Relaxed structures from a DFT study of an adlayer of C2H4 on Si-terminated MnP-type RhSi(011) (axes b < a < c)

They can include metastable forms and reference structures, such as a clean host or a free molecule. Learned potentials proposed many of the starting structures, and made any amorphous part.

A slab (C2H4Rh48Si48), relaxed in rev-vdW-DF2 with the first 48 atoms held:
102
Lattice="13.2151 0 0 -5.5688 11.9845 0 0 0 22.5" pbc="T T F"
Si 12.645 1.027 6
Si 5.431 1.414 6
Si 7.949 4.023 6
Si 0.735 4.41 6
Si 3.253 7.019 6
Si 9.255 7.406 6
Si -1.443 10.016 6
Si 4.559 10.403 6
Rh 10.353 0.718 6.726
Rh 1.421 2.201 6.726
Rh 5.657 3.714 6.726
Rh 9.94 5.197 6.726
Rh 0.961 6.71 6.726
Rh 5.244 8.194 6.726
Rh -3.735 9.707 6.726
Rh 0.548 11.19 6.726
Rh 3.475 0.243 6.992
Rh 7.711 1.756 6.992
Rh -1.221 3.239 6.992
Rh 3.015 4.752 6.992
Rh 7.298 6.235 6.992
Rh -1.681 7.748 6.992
Rh 2.602 9.231 6.992
Rh 6.838 10.744 6.992
Si 3.701 2.543 7.718
Si 9.702 2.93 7.718
Si -0.995 5.539 7.718
Si 5.006 5.926 7.718
Si 7.524 8.535 7.718
Si 0.31 8.922 7.718
Si 2.828 11.531 7.718
Si -4.386 11.918 7.718
Si 0.161 2.173 8.795
Si 6.162 2.559 8.795
Si 8.68 5.169 8.795
Si 1.466 5.556 8.795
Si 3.984 8.165 8.795
Si -3.23 8.552 8.795
Si -0.712 11.161 8.795
Si 5.289 11.548 8.795
Rh 6.848 0.35 9.521
Rh 11.084 1.863 9.521
Rh 2.152 3.346 9.521
Rh 6.388 4.859 9.521
Rh -2.544 6.343 9.521
Rh 1.692 7.856 9.521
Rh 5.975 9.339 9.521
Rh -3.004 10.852 9.521
Rh 4.231 1.394 9.733
Rh 8.438 2.941 9.668
Rh -0.481 4.386 9.741
Rh 3.744 5.92 9.727
Rh 8.051 7.387 9.738
Rh -0.943 8.919 9.741
Rh 3.34 10.356 9.706
Rh 7.566 11.919 9.727
Si 9.128 0.729 10.364
Si 1.93 1.085 10.477
Si 4.424 3.706 10.467
Si 10.445 4.056 10.524
Si -0.267 6.7 10.492
Si 5.759 7.061 10.484
Si 8.258 9.703 10.469
Si 1.05 10.086 10.539
Si 7.021 3.812 11.641
Si 4.735 9.385 11.635
Si 5.673 0.433 11.743
Si 0.88 3.467 11.678
Si 9.45 6.431 11.684
Si 2.308 6.809 11.675
Si -2.331 9.792 11.687
Si 11.636 0.841 11.756
Rh 7.707 1.595 12.031
Rh 3.008 4.58 12.241
Rh 6.827 10.565 12.222
Rh 3.328 0.179 12.255
Rh -1.405 3.147 12.306
Rh 7.147 6.165 12.275
Rh -1.673 7.572 12.274
Rh 2.428 9.174 12.273
Rh 4.129 11.556 12.256
Rh 0.708 1.165 12.492
Rh 5.02 2.642 12.477
Rh 9.223 4.12 12.527
Rh 0.321 5.651 12.514
Rh 4.544 7.149 12.511
Rh 8.85 8.636 12.482
Rh -0.113 10.21 12.583
Si 2.709 2.35 13.019
Si 5.244 4.935 13.034
Si 6.55 8.342 13.038
Si -4.15 10.943 13.001
Si -1.993 5.308 13.082
Si 0.555 7.965 13.085
Si 9.715 1.814 13.34
Si 1.989 11.468 13.337
C 8.034 0.168 15.093
C 9.327 1.054 15.089
H 10.202 0.448 15.378
H 7.169 0.762 15.431
H 9.237 1.861 15.837
H 2.581 11.317 15.804

A slab (C2H4Rh48Si48), relaxed in rev-vdW-DF2 with the first 48 atoms held:
102
Lattice="13.2151 0 0 -5.5688 11.9845 0 0 0 22.5" pbc="T T F"
Si 12.645 1.027 6
Si 5.431 1.414 6
Si 7.949 4.023 6
Si 0.735 4.41 6
Si 3.253 7.019 6
Si 9.255 7.406 6
Si -1.443 10.016 6
Si 4.559 10.403 6
Rh 10.353 0.718 6.726
Rh 1.421 2.201 6.726
Rh 5.657 3.714 6.726
Rh 9.94 5.197 6.726
Rh 0.961 6.71 6.726
Rh 5.244 8.194 6.726
Rh -3.735 9.707 6.726
Rh 0.548 11.19 6.726
Rh 3.475 0.243 6.992
Rh 7.711 1.756 6.992
Rh -1.221 3.239 6.992
Rh 3.015 4.752 6.992
Rh 7.298 6.235 6.992
Rh -1.681 7.748 6.992
Rh 2.602 9.231 6.992
Rh 6.838 10.744 6.992
Si 3.701 2.543 7.718
Si 9.702 2.93 7.718
Si -0.995 5.539 7.718
Si 5.006 5.926 7.718
Si 7.524 8.535 7.718
Si 0.31 8.922 7.718
Si 2.828 11.531 7.718
Si -4.386 11.918 7.718
Si 0.161 2.173 8.795
Si 6.162 2.559 8.795
Si 8.68 5.169 8.795
Si 1.466 5.556 8.795
Si 3.984 8.165 8.795
Si -3.23 8.552 8.795
Si -0.712 11.161 8.795
Si 5.289 11.548 8.795
Rh 6.848 0.35 9.521
Rh 11.084 1.863 9.521
Rh 2.152 3.346 9.521
Rh 6.388 4.859 9.521
Rh -2.544 6.343 9.521
Rh 1.692 7.856 9.521
Rh 5.975 9.339 9.521
Rh -3.004 10.852 9.521
Rh 8.436 2.921 9.726
Rh -0.473 4.39 9.731
Rh 3.744 5.923 9.717
Rh 8.048 7.388 9.724
Rh -0.952 8.912 9.732
Rh 3.351 10.383 9.732
Rh 7.57 11.907 9.734
Rh 4.241 1.426 9.779
Si 9.126 0.708 10.476
Si 1.932 1.084 10.491
Si 4.438 3.736 10.482
Si 10.445 4.079 10.473
Si -0.271 6.699 10.478
Si 5.756 7.073 10.475
Si 8.248 9.694 10.485
Si 1.058 10.062 10.478
Si 5.605 0.413 11.654
Si 11.708 0.786 11.665
Si 0.922 3.447 11.665
Si 6.953 3.816 11.684
Si 9.429 6.457 11.661
Si 2.305 6.763 11.654
Si 4.747 9.444 11.671
Si -2.389 9.776 11.669
Rh 7.702 1.565 12.237
Rh -1.388 3.162 12.25
Rh 3.033 4.551 12.213
Rh 7.131 6.159 12.232
Rh 3.298 0.149 12.278
Rh -1.683 7.564 12.263
Rh 2.443 9.14 12.25
Rh 6.832 10.558 12.267
Rh 0.712 1.167 12.504
Rh 5.04 2.542 12.515
Rh 9.217 4.158 12.483
Rh 0.315 5.62 12.491
Rh 4.521 7.14 12.463
Rh 8.831 8.626 12.5
Rh -0.156 10.134 12.504
Rh 4.14 11.624 12.499
Si 9.929 1.951 13.017
Si -1.997 5.332 13.034
Si 0.548 7.922 13.041
Si 1.849 11.306 13.033
Si 2.711 2.355 13.068
Si 6.522 8.303 13.06
Si -4.161 10.928 13.052
Si 5.208 4.972 13.255
H 6.832 2.622 14.605
C 5.761 2.851 14.574
H 5.175 2.045 15.031
C 5.447 4.259 15.007
H 4.481 4.339 15.531
H 6.237 4.753 15.591

A slab (C2H4Rh48Si48), relaxed in rev-vdW-DF2 with the first 48 atoms held:
102
Lattice="13.2151 0 0 -5.5688 11.9845 0 0 0 22.5" pbc="T T F"
Si 12.645 1.027 6
Si 5.431 1.414 6
Si 7.949 4.023 6
Si 0.735 4.41 6
Si 3.253 7.019 6
Si 9.255 7.406 6
Si -1.443 10.016 6
Si 4.559 10.403 6
Rh 10.353 0.718 6.726
Rh 1.421 2.201 6.726
Rh 5.657 3.714 6.726
Rh 9.94 5.197 6.726
Rh 0.961 6.71 6.726
Rh 5.244 8.194 6.726
Rh -3.735 9.707 6.726
Rh 0.548 11.19 6.726
Rh 3.475 0.243 6.992
Rh 7.711 1.756 6.992
Rh -1.221 3.239 6.992
Rh 3.015 4.752 6.992
Rh 7.298 6.235 6.992
Rh -1.681 7.748 6.992
Rh 2.602 9.231 6.992
Rh 6.838 10.744 6.992
Si 3.701 2.543 7.718
Si 9.702 2.93 7.718
Si -0.995 5.539 7.718
Si 5.006 5.926 7.718
Si 7.524 8.535 7.718
Si 0.31 8.922 7.718
Si 2.828 11.531 7.718
Si -4.386 11.918 7.718
Si 0.161 2.173 8.795
Si 6.162 2.559 8.795
Si 8.68 5.169 8.795
Si 1.466 5.556 8.795
Si 3.984 8.165 8.795
Si -3.23 8.552 8.795
Si -0.712 11.161 8.795
Si 5.289 11.548 8.795
Rh 6.848 0.35 9.521
Rh 11.084 1.863 9.521
Rh 2.152 3.346 9.521
Rh 6.388 4.859 9.521
Rh -2.544 6.343 9.521
Rh 1.692 7.856 9.521
Rh 5.975 9.339 9.521
Rh -3.004 10.852 9.521
Rh 4.225 1.394 9.73
Rh 8.443 2.918 9.735
Rh -0.472 4.392 9.735
Rh 3.746 5.918 9.732
Rh 8.047 7.383 9.719
Rh -0.951 8.912 9.733
Rh 3.357 10.384 9.728
Rh 7.566 11.901 9.765
Si 9.128 0.702 10.484
Si 1.942 1.083 10.469
Si 4.433 3.704 10.488
Si 10.452 4.077 10.483
Si -0.27 6.7 10.482
Si 5.767 7.078 10.475
Si 8.236 9.69 10.481
Si 1.061 10.073 10.473
Si 11.71 0.814 11.648
Si 5.62 0.465 11.665
Si 0.924 3.467 11.667
Si 7.011 3.786 11.669
Si 9.431 6.453 11.656
Si 2.305 6.776 11.659
Si 4.791 9.396 11.662
Si -2.388 9.778 11.666
Rh 7.128 6.151 12.238
Rh 2.454 9.152 12.241
Rh 3.319 0.158 12.258
Rh 7.72 1.572 12.265
Rh -1.375 3.17 12.274
Rh 3.021 4.569 12.266
Rh -1.688 7.575 12.258
Rh 4.528 7.138 12.449
Rh 6.756 10.593 12.357
Rh 0.723 1.16 12.472
Rh 5.025 2.638 12.508
Rh 9.239 4.164 12.501
Rh 0.317 5.642 12.505
Rh 8.8 8.618 12.459
Rh -0.151 10.152 12.49
Rh 4.157 11.626 12.505
Si 9.938 1.959 13.041
Si 2.716 2.336 13.032
Si -1.986 5.347 13.041
Si 0.552 7.947 13.038
Si -4.153 10.914 13.027
Si 1.85 11.322 13.028
Si 5.253 4.951 13.068
Si 6.53 8.277 13.285
C 6.057 10.501 14.455
H 4.978 10.743 14.514
C 6.31 9.088 14.983
H 6.615 11.302 14.952
H 7.271 9.027 15.52
H 5.51 8.687 15.623

A slab (C2H4Rh48Si48), relaxed in rev-vdW-DF2 with the first 48 atoms held:
102
Lattice="13.2151 0 0 -5.5688 11.9845 0 0 0 22.5" pbc="T T F"
Si 12.645 1.027 6
Si 5.431 1.414 6
Si 7.949 4.023 6
Si 0.735 4.41 6
Si 3.253 7.019 6
Si 9.255 7.406 6
Si -1.443 10.016 6
Si 4.559 10.403 6
Rh 10.353 0.718 6.726
Rh 1.421 2.201 6.726
Rh 5.657 3.714 6.726
Rh 9.94 5.197 6.726
Rh 0.961 6.71 6.726
Rh 5.244 8.194 6.726
Rh -3.735 9.707 6.726
Rh 0.548 11.19 6.726
Rh 3.475 0.243 6.992
Rh 7.711 1.756 6.992
Rh -1.221 3.239 6.992
Rh 3.015 4.752 6.992
Rh 7.298 6.235 6.992
Rh -1.681 7.748 6.992
Rh 2.602 9.231 6.992
Rh 6.838 10.744 6.992
Si 3.701 2.543 7.718
Si 9.702 2.93 7.718
Si -0.995 5.539 7.718
Si 5.006 5.926 7.718
Si 7.524 8.535 7.718
Si 0.31 8.922 7.718
Si 2.828 11.531 7.718
Si -4.386 11.918 7.718
Si 0.161 2.173 8.795
Si 6.162 2.559 8.795
Si 8.68 5.169 8.795
Si 1.466 5.556 8.795
Si 3.984 8.165 8.795
Si -3.23 8.552 8.795
Si -0.712 11.161 8.795
Si 5.289 11.548 8.795
Rh 6.848 0.35 9.521
Rh 11.084 1.863 9.521
Rh 2.152 3.346 9.521
Rh 6.388 4.859 9.521
Rh -2.544 6.343 9.521
Rh 1.692 7.856 9.521
Rh 5.975 9.339 9.521
Rh -3.004 10.852 9.521
Rh 4.225 1.395 9.721
Rh 8.439 2.923 9.729
Rh -0.474 4.391 9.731
Rh 3.738 5.908 9.749
Rh 8.051 7.385 9.719
Rh -0.951 8.908 9.732
Rh 3.35 10.383 9.733
Rh 7.569 11.909 9.738
Si 5.778 7.065 10.446
Si 9.123 0.712 10.476
Si 1.931 1.082 10.465
Si 4.437 3.716 10.487
Si 10.443 4.08 10.479
Si -0.271 6.697 10.482
Si 8.249 9.692 10.485
Si 1.058 10.067 10.483
Si 2.293 6.789 11.638
Si 5.613 0.443 11.652
Si 11.701 0.787 11.666
Si 0.912 3.458 11.659
Si 6.962 3.813 11.704
Si 9.432 6.453 11.66
Si 4.747 9.458 11.671
Si -2.386 9.761 11.663
Rh 3.31 0.137 12.23
Rh 7.697 1.583 12.247
Rh 7.135 6.159 12.232
Rh -1.388 3.159 12.255
Rh 2.977 4.597 12.342
Rh -1.684 7.561 12.269
Rh 2.445 9.151 12.265
Rh 6.833 10.56 12.268
Rh 5.004 2.615 12.444
Rh 4.53 7.141 12.395
Rh 0.719 1.161 12.488
Rh 9.221 4.16 12.496
Rh 0.311 5.633 12.504
Rh 8.834 8.627 12.502
Rh -0.155 10.146 12.502
Rh 4.134 11.632 12.498
Si 9.924 1.952 13.033
Si 2.734 2.311 12.991
Si -1.996 5.33 13.043
Si 0.543 7.941 13.047
Si 6.52 8.3 13.047
Si -4.153 10.925 13.044
Si 1.837 11.332 13.039
Si 5.261 4.946 13.259
C 3.038 4.979 14.53
H 2.657 6.003 14.621
H 2.346 4.293 15.035
C 4.498 4.865 14.998
H 4.709 3.903 15.49
H 4.8 5.691 15.662

A slab (C2H4Rh48Si48), relaxed in rev-vdW-DF2 with the first 48 atoms held:
102
Lattice="13.2151 0 0 -5.5688 11.9845 0 0 0 22.5" pbc="T T F"
Si 12.645 1.027 6
Si 5.431 1.414 6
Si 7.949 4.023 6
Si 0.735 4.41 6
Si 3.253 7.019 6
Si 9.255 7.406 6
Si -1.443 10.016 6
Si 4.559 10.403 6
Rh 10.353 0.718 6.726
Rh 1.421 2.201 6.726
Rh 5.657 3.714 6.726
Rh 9.94 5.197 6.726
Rh 0.961 6.71 6.726
Rh 5.244 8.194 6.726
Rh -3.735 9.707 6.726
Rh 0.548 11.19 6.726
Rh 3.475 0.243 6.992
Rh 7.711 1.756 6.992
Rh -1.221 3.239 6.992
Rh 3.015 4.752 6.992
Rh 7.298 6.235 6.992
Rh -1.681 7.748 6.992
Rh 2.602 9.231 6.992
Rh 6.838 10.744 6.992
Si 3.701 2.543 7.718
Si 9.702 2.93 7.718
Si -0.995 5.539 7.718
Si 5.006 5.926 7.718
Si 7.524 8.535 7.718
Si 0.31 8.922 7.718
Si 2.828 11.531 7.718
Si -4.386 11.918 7.718
Si 0.161 2.173 8.795
Si 6.162 2.559 8.795
Si 8.68 5.169 8.795
Si 1.466 5.556 8.795
Si 3.984 8.165 8.795
Si -3.23 8.552 8.795
Si -0.712 11.161 8.795
Si 5.289 11.548 8.795
Rh 6.848 0.35 9.521
Rh 11.084 1.863 9.521
Rh 2.152 3.346 9.521
Rh 6.388 4.859 9.521
Rh -2.544 6.343 9.521
Rh 1.692 7.856 9.521
Rh 5.975 9.339 9.521
Rh -3.004 10.852 9.521
Rh 4.223 1.398 9.731
Rh 8.437 2.923 9.73
Rh -0.473 4.391 9.733
Rh 8.06 7.391 9.699
Rh -0.952 8.912 9.733
Rh 3.348 10.38 9.732
Rh 7.569 11.908 9.74
Rh 3.758 5.948 9.765
Si 5.787 7.074 10.431
Si 9.12 0.711 10.477
Si 1.928 1.085 10.487
Si 4.44 3.707 10.498
Si 10.443 4.079 10.475
Si -0.28 6.7 10.48
Si 8.252 9.694 10.482
Si 1.052 10.072 10.483
Si 9.433 6.452 11.65
Si 5.604 0.463 11.664
Si 11.7 0.778 11.666
Si 0.91 3.447 11.668
Si 6.946 3.801 11.723
Si 2.263 6.753 11.656
Si 4.723 9.433 11.669
Si -2.393 9.781 11.665
Rh 2.996 4.537 12.221
Rh 7.132 6.15 12.154
Rh 3.301 0.169 12.259
Rh 7.699 1.579 12.258
Rh -1.394 3.157 12.254
Rh -1.694 7.569 12.264
Rh 2.423 9.144 12.258
Rh 6.813 10.536 12.27
Rh 4.459 7.075 12.444
Rh 0.702 1.159 12.501
Rh 5.003 2.629 12.506
Rh 9.213 4.155 12.484
Rh 0.296 5.624 12.499
Rh 8.836 8.631 12.498
Rh -0.168 10.156 12.502
Rh 4.132 11.621 12.494
Si 9.925 1.948 13.032
Si -2.01 5.331 13.039
Si 0.518 7.938 13.046
Si 6.525 8.259 12.979
Si -4.168 10.932 13.043
Si 1.833 11.33 13.033
Si 2.699 2.351 13.08
Si 5.231 4.943 13.29
C 4.471 7.001 14.676
H 3.385 7.047 14.817
C 5.087 5.66 15.055
H 4.94 7.88 15.137
H 6.071 5.755 15.536
H 4.418 5.055 15.69

A slab (C6H12Rh48Si48), relaxed in rev-vdW-DF2 with the first 48 atoms held:
114
Lattice="13.2151 0 0 -5.5688 11.9845 0 0 0 22.5" pbc="T T F"
Si 12.645 1.027 6
Si 5.431 1.414 6
Si 7.949 4.023 6
Si 0.735 4.41 6
Si 3.253 7.019 6
Si 9.255 7.406 6
Si -1.443 10.016 6
Si 4.559 10.403 6
Rh 10.353 0.718 6.726
Rh 1.421 2.201 6.726
Rh 5.657 3.714 6.726
Rh 9.94 5.197 6.726
Rh 0.961 6.71 6.726
Rh 5.244 8.194 6.726
Rh -3.735 9.707 6.726
Rh 0.548 11.19 6.726
Rh 3.475 0.243 6.992
Rh 7.711 1.756 6.992
Rh -1.221 3.239 6.992
Rh 3.015 4.752 6.992
Rh 7.298 6.235 6.992
Rh -1.681 7.748 6.992
Rh 2.602 9.231 6.992
Rh 6.838 10.744 6.992
Si 3.701 2.543 7.718
Si 9.702 2.93 7.718
Si -0.995 5.539 7.718
Si 5.006 5.926 7.718
Si 7.524 8.535 7.718
Si 0.31 8.922 7.718
Si 2.828 11.531 7.718
Si -4.386 11.918 7.718
Si 0.161 2.173 8.795
Si 6.162 2.559 8.795
Si 8.68 5.169 8.795
Si 1.466 5.556 8.795
Si 3.984 8.165 8.795
Si -3.23 8.552 8.795
Si -0.712 11.161 8.795
Si 5.289 11.548 8.795
Rh 6.848 0.35 9.521
Rh 11.084 1.863 9.521
Rh 2.152 3.346 9.521
Rh 6.388 4.859 9.521
Rh -2.544 6.343 9.521
Rh 1.692 7.856 9.521
Rh 5.975 9.339 9.521
Rh -3.004 10.852 9.521
Rh 4.231 1.397 9.713
Rh -0.462 4.388 9.716
Rh 3.746 5.919 9.729
Rh -0.958 8.914 9.723
Rh 3.35 10.383 9.733
Rh 8.458 2.948 9.782
Rh 8.066 7.413 9.776
Rh 7.585 11.943 9.76
Si 9.113 0.706 10.481
Si 1.955 1.094 10.476
Si 4.416 3.702 10.47
Si 10.475 4.09 10.474
Si -0.272 6.699 10.463
Si 5.754 7.073 10.486
Si 8.259 9.723 10.483
Si 1.054 10.062 10.47
Si 11.642 0.733 11.644
Si 5.577 0.425 11.655
Si 0.939 3.385 11.684
Si 6.947 3.742 11.664
Si 9.461 6.362 11.671
Si 2.302 6.761 11.668
Si 4.724 9.417 11.67
Si -2.451 9.785 11.684
Rh 3.269 0.153 12.193
Rh -1.425 3.135 12.19
Rh 2.988 4.545 12.213
Rh 7.099 6.107 12.244
Rh -1.697 7.535 12.206
Rh 6.833 10.503 12.208
Rh 7.676 1.53 12.258
Rh 2.416 9.128 12.252
Rh 0.303 5.578 12.44
Rh 0.592 1.103 12.484
Rh 4.97 2.588 12.46
Rh 9.128 4.112 12.51
Rh 4.523 7.133 12.497
Rh 8.856 8.503 12.509
Rh -0.195 10.119 12.469
Rh 4.113 11.589 12.494
Si 9.915 1.92 13.05
Si 0.508 7.889 13.028
Si 1.796 11.292 13.039
Si 5.173 4.895 13.056
Si 6.525 8.315 13.055
Si -1.943 5.286 13.222
Si 2.712 2.278 13.25
Si -4.182 10.946 13.251
C 0.585 1.794 14.573
H -0.147 2.607 14.607
C 9.123 4.891 14.566
H 8.448 5.753 14.6
H -2.587 8.602 14.615
C -3.659 8.822 14.571
C 1.967 2.228 15.002
H 8.659 4.02 15.047
C 10.534 5.227 14.98
H 8.977 8.018 15.043
C -3.987 10.23 15.007
H 0.187 0.893 15.06
H 2.006 3.19 15.531
H 11.027 4.4 15.517
H 8.247 10.295 15.506
H 2.501 1.459 15.582
H -2.574 6.16 15.554
H -3.213 10.713 15.622

A slab (C6H12Rh48Si48), relaxed in rev-vdW-DF2 with the first 48 atoms held:
114
Lattice="13.2151 0 0 -5.5688 11.9845 0 0 0 22.5" pbc="T T F"
Si 12.645 1.027 6
Si 5.431 1.414 6
Si 7.949 4.023 6
Si 0.735 4.41 6
Si 3.253 7.019 6
Si 9.255 7.406 6
Si -1.443 10.016 6
Si 4.559 10.403 6
Rh 10.353 0.718 6.726
Rh 1.421 2.201 6.726
Rh 5.657 3.714 6.726
Rh 9.94 5.197 6.726
Rh 0.961 6.71 6.726
Rh 5.244 8.194 6.726
Rh -3.735 9.707 6.726
Rh 0.548 11.19 6.726
Rh 3.475 0.243 6.992
Rh 7.711 1.756 6.992
Rh -1.221 3.239 6.992
Rh 3.015 4.752 6.992
Rh 7.298 6.235 6.992
Rh -1.681 7.748 6.992
Rh 2.602 9.231 6.992
Rh 6.838 10.744 6.992
Si 3.701 2.543 7.718
Si 9.702 2.93 7.718
Si -0.995 5.539 7.718
Si 5.006 5.926 7.718
Si 7.524 8.535 7.718
Si 0.31 8.922 7.718
Si 2.828 11.531 7.718
Si -4.386 11.918 7.718
Si 0.161 2.173 8.795
Si 6.162 2.559 8.795
Si 8.68 5.169 8.795
Si 1.466 5.556 8.795
Si 3.984 8.165 8.795
Si -3.23 8.552 8.795
Si -0.712 11.161 8.795
Si 5.289 11.548 8.795
Rh 6.848 0.35 9.521
Rh 11.084 1.863 9.521
Rh 2.152 3.346 9.521
Rh 6.388 4.859 9.521
Rh -2.544 6.343 9.521
Rh 1.692 7.856 9.521
Rh 5.975 9.339 9.521
Rh -3.004 10.852 9.521
Rh 4.231 1.391 9.736
Rh 8.438 2.945 9.672
Rh -0.471 4.383 9.743
Rh 3.753 5.929 9.733
Rh 8.04 7.358 9.711
Rh -0.946 8.932 9.742
Rh 3.345 10.35 9.702
Rh 7.587 11.967 9.719
Si 9.112 0.729 10.351
Si 8.257 9.724 10.363
Si 1.956 1.081 10.53
Si 4.42 3.708 10.471
Si 10.453 4.043 10.516
Si -0.264 6.705 10.473
Si 5.755 7.068 10.538
Si 1.053 10.086 10.53
Si 11.594 0.823 11.711
Si 0.937 3.398 11.712
Si 7.005 3.82 11.662
Si 9.431 6.35 11.659
Si 2.355 6.804 11.696
Si 4.785 9.349 11.715
Si 5.618 0.419 11.751
Si -2.42 9.823 11.777
Rh 7.674 1.583 12.026
Rh 6.805 10.557 12.022
Rh 3.014 4.573 12.229
Rh -1.691 7.553 12.23
Rh 8.831 8.549 12.242
Rh 4.107 11.542 12.234
Rh 3.272 0.163 12.27
Rh -1.399 3.123 12.284
Rh 7.124 6.161 12.282
Rh 2.431 9.171 12.266
Rh 0.585 1.082 12.547
Rh 5.007 2.625 12.456
Rh 9.225 4.087 12.528
Rh 0.328 5.626 12.477
Rh 4.582 7.182 12.582
Rh -0.142 10.186 12.557
Si -1.979 5.293 13.049
Si 0.546 7.944 13.034
Si 5.227 4.923 13.086
Si 9.678 1.778 13.327
Si 2.739 2.304 13.262
Si 6.688 8.45 13.322
Si -4.359 10.79 13.317
Si 1.958 11.445 13.32
C 0.604 1.849 14.587
H -0.113 2.677 14.633
C 1.995 2.258 15.014
C 8.007 0.139 15.08
H 0.191 0.955 15.077
C 9.318 0.998 15.076
C 7.133 9.184 15.069
C 8.451 10.029 15.068
H 10.184 0.366 15.337
H -3.908 9.388 15.333
H 7.154 0.753 15.413
H 6.275 9.816 15.355
H 2.516 1.472 15.581
H 2.048 3.213 15.556
H 9.258 1.789 15.842
H 7.2 8.376 15.818
H -4.819 10.815 15.842
H 2.535 11.287 15.793

A slab (C6H12Rh48Si48), relaxed in rev-vdW-DF2 with the first 48 atoms held:
114
Lattice="13.2151 0 0 -5.5688 11.9845 0 0 0 22.5" pbc="T T F"
Si 12.645 1.027 6
Si 5.431 1.414 6
Si 7.949 4.023 6
Si 0.735 4.41 6
Si 3.253 7.019 6
Si 9.255 7.406 6
Si -1.443 10.016 6
Si 4.559 10.403 6
Rh 10.353 0.718 6.726
Rh 1.421 2.201 6.726
Rh 5.657 3.714 6.726
Rh 9.94 5.197 6.726
Rh 0.961 6.71 6.726
Rh 5.244 8.194 6.726
Rh -3.735 9.707 6.726
Rh 0.548 11.19 6.726
Rh 3.475 0.243 6.992
Rh 7.711 1.756 6.992
Rh -1.221 3.239 6.992
Rh 3.015 4.752 6.992
Rh 7.298 6.235 6.992
Rh -1.681 7.748 6.992
Rh 2.602 9.231 6.992
Rh 6.838 10.744 6.992
Si 3.701 2.543 7.718
Si 9.702 2.93 7.718
Si -0.995 5.539 7.718
Si 5.006 5.926 7.718
Si 7.524 8.535 7.718
Si 0.31 8.922 7.718
Si 2.828 11.531 7.718
Si -4.386 11.918 7.718
Si 0.161 2.173 8.795
Si 6.162 2.559 8.795
Si 8.68 5.169 8.795
Si 1.466 5.556 8.795
Si 3.984 8.165 8.795
Si -3.23 8.552 8.795
Si -0.712 11.161 8.795
Si 5.289 11.548 8.795
Rh 6.848 0.35 9.521
Rh 11.084 1.863 9.521
Rh 2.152 3.346 9.521
Rh 6.388 4.859 9.521
Rh -2.544 6.343 9.521
Rh 1.692 7.856 9.521
Rh 5.975 9.339 9.521
Rh -3.004 10.852 9.521
Rh 4.226 1.388 9.731
Rh 8.44 2.924 9.722
Rh -0.466 4.387 9.734
Rh 3.753 5.927 9.737
Rh 8.034 7.357 9.706
Rh 3.363 10.381 9.722
Rh 7.593 11.96 9.723
Rh -0.936 8.95 9.774
Si 8.251 9.714 10.365
Si 9.108 0.709 10.455
Si 1.953 1.082 10.529
Si 4.423 3.706 10.475
Si 10.454 4.059 10.48
Si -0.261 6.705 10.467
Si 5.748 7.081 10.537
Si 1.079 10.09 10.479
Si 11.652 0.773 11.63
Si 9.41 6.361 11.638
Si 5.604 0.406 11.687
Si 0.958 3.383 11.707
Si 6.997 3.791 11.68
Si 2.346 6.778 11.687
Si 4.757 9.384 11.733
Si -2.51 9.791 11.734
Rh 6.792 10.538 12.024
Rh 7.681 1.558 12.204
Rh 3.018 4.559 12.235
Rh -1.713 7.53 12.214
Rh 2.406 9.158 12.214
Rh 3.254 0.139 12.254
Rh -1.391 3.125 12.252
Rh 7.103 6.148 12.275
Rh 8.789 8.529 12.259
Rh 4.109 11.586 12.439
Rh 5.004 2.601 12.456
Rh 9.233 4.122 12.506
Rh 0.324 5.605 12.466
Rh -0.29 10.116 12.502
Rh 0.592 1.071 12.557
Rh 4.562 7.183 12.57
Si 9.882 1.893 13.045
Si -1.975 5.311 13.017
Si 0.54 7.921 13.017
Si 5.22 4.914 13.087
Si 1.846 11.305 13.239
Si 2.743 2.29 13.252
Si 6.64 8.443 13.335
Si -4.416 10.767 13.334
C 0.631 1.832 14.598
H -0.067 2.676 14.633
C -0.315 10.899 14.555
H -0.992 11.761 14.59
C 2.03 2.22 15.018
H -0.781 10.022 15.023
C 1.091 11.233 14.987
H 0.201 0.951 15.095
C 7.113 9.14 15.092
C 8.432 9.986 15.085
H -3.923 9.34 15.331
H 6.262 9.769 15.404
H 1.577 10.403 15.524
H 6.76 0.182 15.56
H 2.548 1.417 15.566
H 2.101 3.163 15.578
H 7.195 8.318 15.822
H -4.828 10.763 15.868
